Relaxed surfaces of ScGa3 (Pm-3m)

Miller indices refer to the conventional cell with roughly a = 4.0 Å. A slab's termination, or an adsorbate's site, needn't be the most stable one. Unless it was free, the lattice is the bulk crystal's, which may come from another functional.

A (111) slab (21 Ga and 7 Sc atoms), relaxed in LDA:
28
Lattice="5.6504 0 0 2.8252 4.8934 0 0 0 28.7407" pbc="T T F"
Ga 2.825 0.02 7.254
Ga 1.43 2.437 7.254
Ga 4.221 2.437 7.254
Sc 0 0 7.522
Ga 1.448 0.836 9.686
Ga 4.202 0.836 9.686
Ga 2.825 3.221 9.686
Sc 5.65 3.262 9.826
Sc 2.825 1.631 12.059
Ga 5.65 1.618 12.057
Ga 4.226 4.084 12.057
Ga 7.074 4.084 12.057
Sc 0 0 14.37
Ga 2.825 0 14.37
Ga 1.413 2.447 14.37
Ga 4.238 2.447 14.37
Ga 1.401 0.809 16.684
Ga 4.249 0.809 16.684
Ga 2.825 3.276 16.684
Sc 5.65 3.262 16.681
Sc 2.825 1.631 18.915
Ga 5.65 1.672 19.055
Ga 4.273 4.057 19.055
Ga 7.028 4.057 19.055
Sc 0 0 21.218
Ga 4.255 2.457 21.486
Ga 7.046 2.457 21.486
Ga 5.65 4.874 21.486

A (311) slab (27 Ga and 9 Sc atoms), relaxed in LDA:
36
Lattice="5.6504 0 0 2.8252 9.3702 0 0 0 24.5374" pbc="T T F"
Ga 2.827 0.184 7.513
Ga 4.368 4.634 7.576
Ga 6.935 4.634 7.578
Sc 2.827 9.308 7.57
Ga 2.827 6.664 8.197
Ga 1.377 2.181 8.446
Ga 4.277 2.181 8.447
Sc 5.652 6.9 8.59
Sc 2.826 4.222 9.9
Ga 5.651 4.296 9.933
Ga 4.228 8.936 9.869
Ga 7.073 8.936 9.869
Ga 2.825 1.664 10.963
Ga 4.215 6.414 10.994
Ga 7.087 6.414 10.994
Sc 5.651 1.698 11.099
Ga 1.413 3.833 12.269
Ga 4.238 3.833 12.269
Ga 2.825 8.518 12.269
Sc 5.65 8.518 12.269
Sc 2.825 5.969 13.438
Ga 1.389 1.252 13.544
Ga 4.261 1.253 13.543
Ga 5.651 6.003 13.574
Ga 2.825 3.371 14.604
Sc 5.65 3.445 14.637
Ga 4.228 8.1 14.669
Ga 7.073 8.101 14.669
Sc 2.824 0.767 15.947
Ga 4.198 5.486 16.09
Ga 7.099 5.486 16.091
Ga 5.649 1.003 16.34
Ga 1.541 3.032 16.959
Ga 4.108 3.032 16.962
Ga 5.649 7.482 17.024
Sc 2.823 7.728 16.968

A (211) slab (42 Ga and 14 Sc atoms), relaxed in LDA:
56
Lattice="5.6504 0 0 0 13.8407 0 0 0 26.318" pbc="T T F"
Ga 1.332 0.067 7.638
Ga 4.319 0.067 7.638
Ga 2.825 2.368 8.046
Ga 2.825 9.428 8.269
Sc 0 2.334 8.389
Sc 0 9.224 8.363
Ga 1.464 4.655 8.873
Ga 4.186 4.655 8.873
Ga 1.381 11.563 8.904
Ga 4.27 11.563 8.904
Ga 0 6.807 9.638
Sc 2.825 6.973 9.79
Ga 0 0.022 10.038
Sc 2.825 13.814 10.007
Ga 1.462 2.352 10.689
Ga 4.189 2.352 10.689
Ga 1.41 9.225 10.701
Ga 4.24 9.225 10.701
Ga 2.825 4.645 11.419
Sc 0 4.599 11.528
Ga 2.825 11.478 11.467
Sc 0 11.53 11.588
Ga 1.404 6.932 12.254
Ga 4.247 6.932 12.254
Ga 1.436 13.811 12.411
Ga 4.215 13.811 12.411
Ga 0 2.307 13.159
Sc 2.825 2.307 13.159
Ga 0 9.227 13.159
Sc 2.825 9.227 13.159
Ga 1.436 4.643 13.907
Ga 4.215 4.643 13.907
Ga 1.404 11.522 14.064
Ga 4.247 11.522 14.064
Sc 0 6.924 14.73
Sc 0 0.014 14.79
Ga 2.825 6.977 14.851
Ga 2.825 13.809 14.899
Ga 1.462 2.261 15.629
Ga 4.189 2.261 15.629
Ga 1.41 9.229 15.617
Ga 4.24 9.229 15.617
Ga 0 4.591 16.28
Sc 2.825 4.64 16.311
Sc 2.825 11.481 16.528
Ga 0 11.647 16.68
Ga 1.381 6.891 17.414
Ga 4.27 6.891 17.414
Ga 1.464 13.799 17.445
Ga 4.186 13.799 17.445
Sc 0 2.28 17.929
Ga 2.825 9.026 18.049
Sc 0 9.23 17.955
Ga 2.825 2.245 18.272
Ga 1.332 4.547 18.68
Ga 4.319 4.547 18.68

A (211) slab (21 Ga and 7 Sc atoms), relaxed in LDA with the first 12 atoms held:
28
Lattice="5.6504 0 0 0 6.9203 0 0 0 25.5024" pbc="T T F"
Ga 1.413 2.307 10.712
Ga 4.238 2.307 10.712
Sc 0 4.614 11.528
Ga 2.825 4.614 11.528
Ga 1.413 0 12.343
Ga 4.238 0 12.343
Ga 0 2.307 13.159
Sc 2.825 2.307 13.159
Ga 1.413 4.614 13.975
Ga 4.238 4.614 13.975
Sc 0 0 14.79
Ga 2.825 0 14.79
Ga 1.368 0.081 7.517
Ga 4.282 0.081 7.517
Ga 2.825 2.419 8.093
Sc 0 2.318 8.36
Ga 1.413 4.634 8.886
Ga 4.237 4.634 8.886
Ga 0 6.91 9.932
Sc 2.825 6.893 9.935
Ga 1.436 2.281 15.614
Ga 4.215 2.281 15.614
Sc 2.825 4.586 16.416
Ga 0 4.731 16.648
Ga 1.462 6.892 17.366
Ga 4.188 6.892 17.366
Sc 0 2.3 17.913
Ga 2.825 2.158 18.046

A (221) slab (48 Ga and 16 Sc atoms), relaxed in LDA:
64
Lattice="5.6504 0 0 0 16.9513 0 0 0 25.5546" pbc="T T F"
Ga 1.377 1.208 7.581
Ga 4.274 1.208 7.581
Ga 0 15.875 7.918
Ga 2.825 7.394 8.004
Sc 0 7.494 8.172
Sc 2.825 15.958 8.235
Ga 1.421 13.574 8.601
Ga 4.23 13.574 8.601
Ga 1.409 5.172 8.692
Ga 4.241 5.172 8.692
Ga 0 2.919 9.019
Ga 2.825 11.335 9.244
Sc 2.825 2.81 9.474
Sc 0 11.322 9.476
Ga 1.461 8.979 9.936
Ga 4.19 8.979 9.936
Ga 1.373 0.442 10.142
Ga 4.277 0.442 10.142
Ga 0 6.603 10.769
Ga 2.825 15.005 10.773
Sc 2.825 6.592 10.868
Sc 0 15.061 10.867
Ga 1.382 4.255 11.395
Ga 4.269 4.255 11.395
Ga 1.439 12.716 11.41
Ga 4.212 12.716 11.41
Sc 0 1.89 12.092
Ga 2.825 1.916 12.087
Ga 0 10.335 12.05
Sc 2.825 10.349 12.092
Ga 1.407 8.023 12.729
Ga 4.243 8.023 12.729
Ga 1.407 16.462 12.825
Ga 4.243 16.462 12.825
Sc 0 5.644 13.463
Ga 2.825 5.618 13.467
Sc 2.825 14.136 13.463
Ga 0 14.15 13.504
Ga 1.439 11.769 14.144
Ga 4.212 11.769 14.144
Ga 1.382 3.279 14.16
Ga 4.269 3.279 14.16
Sc 2.825 0.942 14.686
Sc 0 9.424 14.688
Ga 0 0.931 14.786
Ga 2.825 9.481 14.782
Ga 1.373 7.092 15.413
Ga 4.277 7.092 15.413
Ga 1.461 15.506 15.619
Ga 4.19 15.506 15.619
Sc 2.825 4.724 16.08
Sc 0 13.164 16.078
Ga 2.825 13.15 16.31
Ga 0 4.615 16.536
Ga 1.409 2.362 16.863
Ga 4.241 2.362 16.863
Ga 1.421 10.912 16.953
Ga 4.23 10.912 16.953
Sc 2.825 8.527 17.32
Sc 0 0.04 17.382
Ga 2.825 0.14 17.551
Ga 0 8.61 17.637
Ga 1.377 6.326 17.974
Ga 4.274 6.326 17.974

A (110) slab (36 Ga and 12 Sc atoms), relaxed in LDA:
48
Lattice="5.6504 0 0 0 7.9909 0 0 0 31.8513" pbc="T T F"
Ga 1.458 5.993 7.574
Ga 4.193 5.993 7.574
Ga 2.825 0.028 8.575
Ga 2.825 3.968 8.575
Sc 0 4.044 8.954
Sc 0 7.942 8.954
Ga 1.469 1.998 10.07
Ga 4.181 1.998 10.07
Ga 1.503 5.993 10.271
Ga 4.148 5.993 10.271
Ga 0 0.037 11.666
Sc 2.825 0.034 11.704
Ga 0 3.959 11.666
Sc 2.825 3.962 11.704
Ga 1.407 1.998 13.085
Ga 4.243 1.998 13.085
Ga 1.409 5.993 13.095
Ga 4.241 5.993 13.095
Sc 0 0.001 14.499
Ga 2.825 0.006 14.524
Sc 0 3.995 14.499
Ga 2.825 3.989 14.524
Ga 1.411 1.998 15.928
Ga 4.24 1.998 15.928
Ga 1.415 5.993 15.923
Ga 4.236 5.993 15.923
Ga 0 4.001 17.327
Ga 0 7.985 17.327
Sc 2.825 -0.001 17.352
Sc 2.825 3.996 17.352
Ga 1.416 1.998 18.756
Ga 4.235 1.998 18.756
Ga 1.418 5.993 18.767
Ga 4.232 5.993 18.767
Sc 0 4.029 20.147
Sc 0 7.957 20.147
Ga 2.825 4.032 20.185
Ga 2.825 7.954 20.185
Ga 1.322 1.998 21.58
Ga 4.328 1.998 21.58
Ga 1.356 5.993 21.781
Ga 4.294 5.993 21.781
Sc 2.825 0.049 22.898
Sc 2.825 3.946 22.898
Ga 0 4.023 23.276
Ga 0 7.963 23.276
Ga 1.367 1.998 24.277
Ga 4.283 1.998 24.277
